Relaxed point defects in Cu2ZnSiS4 (Pmn21)

Each is one defect in a periodic cell, named by the atoms that it adds and removes. Nearby atoms may have rearranged, and its site needn't be the most stable one. Unless it was free, the lattice is the bulk crystal's, which may come from another functional.

Ni in place of one Cu atom (Cu15NiS32Si8Zn8, charge +1, atomic moments summing to 1.8 μB), loosely relaxed in r2SCAN:
64
Lattice="7.3109 6.4094 -6.117 7.3109 -6.4094 -6.117 -7.3109 6.4094 -6.117" pbc="T T T"
S 7.309 4.369 -16.265
S 5.378 7.475 -16.08
Cu 5.466 5.31 -15.291
S 3.616 2.016 -13.196
S 10.98 2.043 -13.203
S 3.647 8.465 -13.206
S 7.3 2.286 -13.003
S 1.749 5.341 -13.014
S 5.568 5.341 -13.021
Cu 12.842 1.121 -12.254
Zn 3.664 4.177 -12.273
Si 7.303 4.304 -12.289
Ni 1.807 1.08 -12.195
Cu 5.48 1.125 -12.239
Cu 9.124 1.116 -12.242
Cu 1.811 7.509 -12.232
Cu 5.485 7.508 -12.237
S 7.314 -2.049 -10.136
S 0.005 4.37 -10.128
S 7.301 4.361 -10.148
S 5.388 1.056 -9.956
S 9.231 1.062 -9.963
S -1.921 7.473 -9.951
S 1.923 7.473 -9.956
S 5.38 7.475 -9.962
S 3.65 -2.281 -9.944
S 10.966 -2.294 -9.924
S 1.915 1.116 -9.909
S 3.657 4.129 -9.932
Cu 1.843 -1.086 -9.181
Cu 5.466 -1.109 -9.174
Cu 9.158 -1.1 -9.17
Si 3.696 2.133 -9.199
Si 10.956 2.11 -9.235
Zn 7.314 2.228 -9.238
Zn -0.06 2.26 -9.186
Cu -1.847 5.308 -9.173
Cu 1.851 5.31 -9.161
Cu 5.465 5.313 -9.174
Si 3.653 8.52 -9.239
Zn 0.006 8.642 -9.238
S 3.671 2.036 -7.064
S 7.352 -4.142 -6.887
S 1.728 -1.066 -6.906
S 5.596 -1.095 -6.903
S -0.005 2.287 -6.859
S 7.323 2.303 -6.888
S -1.728 5.349 -6.901
S 1.734 5.346 -6.89
S 5.556 5.348 -6.902
S -5.594 5.361 -6.945
Zn 3.651 -2.239 -6.172
Zn -3.64 4.176 -6.176
Zn 3.64 4.168 -6.155
Si 0.002 4.305 -6.162
Si 7.277 4.309 -6.17
Si 7.338 -2.093 -6.147
Cu 1.813 1.101 -6.126
Cu 5.523 1.082 -6.114
S 1.915 1.05 -3.857
S 3.663 -2.29 -3.831
Cu 1.85 -1.116 -3.086
Si 3.641 2.094 -3.147
Zn -0.002 2.219 -3.147

Ni in place of one Cu atom (Cu15NiS32Si8Zn8, charge +3, atomic moments summing to 1.8 μB), loosely relaxed in r2SCAN:
64
Lattice="7.3109 6.4094 -6.117 7.3109 -6.4094 -6.117 -7.3109 6.4094 -6.117" pbc="T T T"
S 7.306 4.376 -16.251
S 5.384 7.474 -16.077
Cu 5.456 5.299 -15.309
S 3.612 2.001 -13.188
S 10.98 2.033 -13.189
S 3.651 8.467 -13.197
S 7.298 2.285 -12.99
S 1.748 5.344 -13.013
S 5.562 5.339 -13.02
Cu 12.846 1.118 -12.26
Zn 3.66 4.171 -12.28
Si 7.303 4.305 -12.292
Ni 1.797 1.094 -12.185
Cu 5.481 1.126 -12.246
Cu 9.119 1.119 -12.246
Cu 1.815 7.525 -12.244
Cu 5.486 7.52 -12.25
S 7.312 -2.034 -10.125
S 0.003 4.379 -10.124
S 7.302 4.371 -10.14
S 5.397 1.057 -9.954
S 9.226 1.061 -9.958
S -1.916 7.474 -9.953
S 1.92 7.477 -9.953
S 5.38 7.474 -9.959
S 3.654 -2.283 -9.939
S 10.964 -2.298 -9.915
S 1.917 1.102 -9.884
S 3.652 4.127 -9.929
Cu 1.846 -1.114 -9.19
Cu 5.459 -1.119 -9.187
Cu 9.162 -1.113 -9.188
Si 3.698 2.121 -9.203
Si 10.958 2.1 -9.242
Zn 7.316 2.228 -9.242
Zn -0.056 2.255 -9.195
Cu -1.852 5.299 -9.188
Cu 1.852 5.302 -9.178
Cu 5.457 5.301 -9.192
Si 3.652 8.516 -9.222
Zn 0.006 8.641 -9.224
S 3.669 2.03 -7.053
S 7.345 -4.146 -6.894
S 1.731 -1.067 -6.903
S 5.597 -1.089 -6.898
S -0.008 2.29 -6.855
S 7.333 2.307 -6.881
S 1.743 5.346 -6.889
S 5.554 5.346 -6.901
S -5.586 5.373 -6.937
S -1.727 5.35 -6.9
Zn 3.652 -2.243 -6.175
Si 7.336 -2.099 -6.154
Zn -3.637 4.193 -6.175
Zn 3.644 4.174 -6.156
Si 0.007 4.324 -6.163
Si 7.282 4.329 -6.167
Cu 1.804 1.113 -6.14
Cu 5.532 1.102 -6.131
S 1.911 1.053 -3.855
S 3.66 -2.288 -3.824
Cu 1.852 -1.118 -3.096
Si 3.643 2.083 -3.136
Zn -0.006 2.222 -3.145

Ni in place of one Cu atom (Cu15NiS32Si8Zn8, atomic moments summing to 1 μB), relaxed in r2SCAN:
64
Lattice="7.3109 6.4094 -6.117 7.3109 -6.4094 -6.117 -7.3109 6.4094 -6.117" pbc="T T T"
S 7.311 4.361 -16.258
S 5.379 7.476 -16.086
Cu 5.465 5.311 -15.292
S 10.981 2.042 -13.201
S 3.605 2.055 -13.207
S 3.658 8.465 -13.204
S 7.294 2.283 -12.998
S 5.579 5.344 -13.019
S 1.738 5.356 -13.015
Cu 12.854 1.12 -12.256
Zn 3.655 4.176 -12.286
Si 7.305 4.298 -12.287
Ni 1.838 1.097 -12.219
Cu 5.453 1.127 -12.244
Cu 9.122 1.114 -12.237
Cu 1.815 7.519 -12.228
Cu 5.497 7.508 -12.228
S 7.311 -2.048 -10.139
S 0.001 4.365 -10.133
S 7.305 4.359 -10.144
S 1.908 1.07 -9.953
S 5.374 1.063 -9.964
S 9.228 1.071 -9.96
S -1.924 7.473 -9.96
S 1.926 7.478 -9.954
S 5.396 7.482 -9.952
S 3.65 -2.287 -9.94
S 10.965 -2.289 -9.943
S 3.654 4.127 -9.942
Cu 1.843 -1.096 -9.167
Cu 5.464 -1.102 -9.174
Cu 9.157 -1.096 -9.172
Si 3.648 2.116 -9.229
Si 10.962 2.11 -9.231
Zn -0.016 2.23 -9.225
Zn 7.295 2.228 -9.228
Cu -1.846 5.31 -9.168
Cu 1.847 5.312 -9.166
Cu 5.464 5.311 -9.168
Si 3.66 8.521 -9.229
Zn -0.003 8.64 -9.231
S 3.657 2.041 -7.085
S 7.384 -4.137 -6.861
S 1.731 -1.076 -6.898
S 5.588 -1.092 -6.902
S -0.003 2.292 -6.882
S 7.309 2.286 -6.884
S -1.733 5.35 -6.896
S 1.73 5.348 -6.895
S 5.575 5.343 -6.896
S -5.594 5.357 -6.906
Zn 3.652 -2.241 -6.168
Si 7.332 -2.104 -6.157
Zn -3.664 4.183 -6.172
Zn 3.652 4.169 -6.172
Si -0.002 4.304 -6.168
Si 7.307 4.298 -6.167
Cu 1.809 1.097 -6.123
Cu 5.502 1.079 -6.12
S 1.924 1.058 -3.855
S 3.656 -2.288 -3.825
Cu 1.843 -1.109 -3.058
Si 3.65 2.105 -3.125
Zn 0.02 2.23 -3.102

Ni in place of one Cu atom (Cu39NiS80Si20Zn20, charge -1), relaxed in r2SCAN:
160
Lattice="-14.6217 0 0 -7.3109 -6.4094 12.2339 -7.3109 12.8187 6.117" pbc="T T T"
S -14.625 4.354 2.086
S -7.31 4.363 2.091
S -12.697 1.053 2.199
S -9.23 1.073 2.278
S -5.384 1.067 2.28
S -1.914 1.077 2.284
S -10.966 4.121 2.296
S -3.659 4.129 2.291
Si -10.998 2.092 2.99
Si -3.646 2.112 3.004
Zn -14.557 2.218 2.989
Zn -7.318 2.232 3.008
Cu -16.459 -1.09 3.063
Cu -12.779 -1.066 3.066
Cu -9.157 -1.089 3.062
Cu -5.469 -1.1 3.066
Cu -16.463 5.306 3.058
Cu -12.779 5.3 3.059
Cu -9.161 5.304 3.064
Cu -5.467 5.313 3.066
S -18.277 2.047 5.153
S -10.966 2.042 5.152
S -18.279 8.478 5.154
S -10.966 8.461 5.152
S -16.358 -1.068 5.338
S -12.894 -1.063 5.339
S -9.043 -1.068 5.337
S -5.58 -1.07 5.338
S -16.353 5.346 5.334
S -12.891 5.341 5.335
S -9.042 5.347 5.339
S -5.577 5.347 5.339
S -14.624 2.28 5.353
S -7.311 2.281 5.358
S -14.624 8.689 5.357
S -7.309 8.705 5.357
Zn -18.28 -2.238 6.083
Zn -10.971 -2.233 6.062
Si -14.623 -2.111 6.066
Si -7.313 -2.115 6.073
Cu -16.433 1.095 6.129
Cu -12.811 1.102 6.127
Cu -9.125 1.096 6.128
Cu -5.499 1.096 6.128
Zn -18.273 4.177 6.064
Zn -10.965 4.164 6.058
Si -14.622 4.291 6.06
Si -7.31 4.298 6.062
Cu -20.122 7.517 6.123
Cu -16.444 7.511 6.124
Cu -12.809 7.506 6.124
Cu -9.116 7.513 6.127
Zn -18.333 10.631 6.067
Zn -10.95 10.596 6.064
Si -14.631 10.709 6.063
Si -7.277 10.744 6.056
S -7.314 -2.054 8.213
S -14.625 -2.046 8.211
S -14.623 4.364 8.208
S -7.31 4.362 8.209
S -21.928 10.779 8.209
S -14.624 10.77 8.209
S -18.28 -2.284 8.417
S -10.97 -2.281 8.409
S -20.008 1.062 8.398
S -16.541 1.063 8.401
S -12.697 1.066 8.4
S -9.232 1.066 8.4
S -18.279 4.128 8.413
S -10.968 4.13 8.411
S -20.008 7.477 8.395
S -16.547 7.477 8.396
S -12.698 7.477 8.396
S -9.231 7.478 8.398
S -18.283 10.545 8.42
S -10.964 10.541 8.414
Si -10.962 -4.297 9.124
Zn -14.633 -4.177 9.132
Si -18.275 2.109 9.123
Si -10.964 2.114 9.123
Zn -14.618 2.237 9.131
Zn -7.307 2.233 9.13
Si -18.278 8.533 9.121
Si -10.965 8.526 9.123
Zn -14.624 8.644 9.132
Zn -21.928 8.661 9.124
Si -18.282 -4.302 9.163
Zn -7.297 -4.177 9.191
Cu -20.091 -1.105 9.19
Cu -16.473 -1.105 9.192
Cu -12.779 -1.1 9.186
Cu -9.157 -1.102 9.185
Cu -20.09 5.314 9.185
Cu -16.467 5.311 9.184
Cu -12.78 5.313 9.185
Cu -9.155 5.31 9.182
S -18.352 -4.414 11.296
S -10.957 -4.366 11.266
S -18.28 2.044 11.268
S -10.97 2.05 11.269
S -18.278 8.456 11.267
S -10.968 8.457 11.267
S -21.858 -4.176 11.507
S -14.633 -4.132 11.476
S -20.206 -1.074 11.457
S -16.374 -1.083 11.462
S -12.894 -1.071 11.456
S -9.048 -1.069 11.454
S -21.935 2.276 11.475
S -14.627 2.278 11.476
S -23.665 5.342 11.454
S -20.2 5.342 11.457
S -16.353 5.343 11.456
S -12.889 5.343 11.456
S -21.935 8.69 11.472
S -14.622 8.688 11.474
Cu -16.47 -5.306 12.233
Cu -12.808 -5.305 12.241
Cu -9.087 -5.289 12.246
Zn -18.32 -2.299 12.188
Si -21.931 -2.157 12.169
Zn -10.96 -2.235 12.176
Si -14.634 -2.114 12.177
Cu -20.123 1.086 12.243
Cu -16.438 1.083 12.243
Cu -12.813 1.095 12.244
Cu -9.127 1.091 12.245
Zn -18.273 4.172 12.186
Zn -10.966 4.175 12.196
Si -21.933 4.293 12.182
Si -14.62 4.295 12.189
Cu -23.748 7.506 12.247
Cu -20.12 7.509 12.247
Cu -16.437 7.508 12.248
Ni -20.127 -5.308 12.276
Cu -12.808 7.509 12.253
S -21.935 4.359 14.326
S -14.615 4.367 14.331
S -23.856 1.07 14.517
S -20.004 1.062 14.514
S -16.541 1.066 14.515
S -12.696 1.069 14.515
S -25.6 4.138 14.538
S -18.277 4.13 14.53
S -23.855 7.475 14.515
S -20.012 7.478 14.517
S -16.54 7.482 14.517
S -12.699 7.478 14.514
Si -25.587 2.121 15.245
Si -18.274 2.112 15.24
Zn -21.926 2.23 15.248
Zn -14.616 2.241 15.256
Cu -23.778 5.311 15.303
Cu -20.092 5.311 15.302
Cu -16.462 5.314 15.305
Cu -12.785 5.321 15.351
S -23.67 5.343 17.574
S -20.203 5.343 17.573
S -27.512 5.449 17.612
S -16.352 5.355 17.574
